Relaxed structures from a DFT study of a free-standing 1.77 nm thick (001) film of NbAs (I41md); 12 atomic layers, unlike faces with the top one Nb-terminated, with 8.3 N atoms/nm² adsorbed in an ordered layer on the top face

They can include metastable forms, forms that only their symmetry keeps from distorting, and reference structures, such as a clean host or a free molecule. Many lattices were held, and may come from another functional.

A film (6 As, 1 N and 6 Nb atoms), relaxed in PBEsol:
13
Lattice="3.4692 0 0 0 3.4692 0 0 0 30.7" pbc="T T F"
As 1.739 0.005 7.631
Nb 0.004 1.739 8.581
As 1.734 1.737 10.537
Nb 3.467 0.003 11.487
As 3.445 1.736 13.438
Nb 1.709 0.002 14.377
As 3.439 0.001 16.33
Nb 1.703 1.736 17.275
As 1.691 0.002 19.218
Nb 3.425 1.736 20.162
As 1.689 1.732 22.083
Nb 3.423 3.466 23.266
N 1.687 3.456 24.236

A film (6 As, 1 N and 6 Nb atoms), relaxed in PBEsol:
13
Lattice="3.4692 0 0 0 3.4692 0 0 0 30.7" pbc="T T F"
As 1.743 0 7.6
Nb 0.008 1.735 8.55
As 1.741 1.725 10.507
Nb 0.006 3.458 11.458
As 3.468 1.724 13.408
Nb 1.733 3.458 14.349
As 3.466 3.461 16.303
Nb 1.731 1.726 17.249
As 1.726 3.462 19.192
Nb 3.46 1.73 20.14
As 1.722 1.817 22.06
Nb 3.454 0.09 23.238
N 1.718 0.192 24.199

A film (6 As, 1 N and 6 Nb atoms), relaxed in PBEsol:
13
Lattice="3.4692 0 0 0 3.4692 0 0 0 30.7" pbc="T T F"
As 1.731 3.335 7.686
Nb 3.466 1.6 8.635
As 1.731 1.6 10.592
Nb 3.466 3.335 11.542
As 3.466 1.6 13.493
Nb 1.731 3.335 14.431
As 3.466 3.335 16.383
Nb 1.731 1.6 17.32
As 1.731 3.335 19.272
Nb 3.466 1.6 20.212
As 1.731 1.6 22.122
Nb 3.466 3.335 23.274
N 3.466 1.6 24.233

A film (6 As, 1 N and 6 Nb atoms), relaxed in r2SCAN:
13
Lattice="3.4692 0 0 0 3.4692 0 0 0 30.7" pbc="T T F"
As 1.731 3.335 7.49
Nb 3.466 1.6 8.486
As 1.731 1.6 10.466
Nb 3.466 3.335 11.456
As 3.466 1.6 13.431
Nb 1.731 3.335 14.407
As 3.466 3.335 16.383
Nb 1.731 1.6 17.356
As 1.731 3.335 19.33
Nb 3.466 1.6 20.308
As 1.731 1.6 22.23
Nb 3.466 3.335 23.443
N 3.466 1.6 24.409
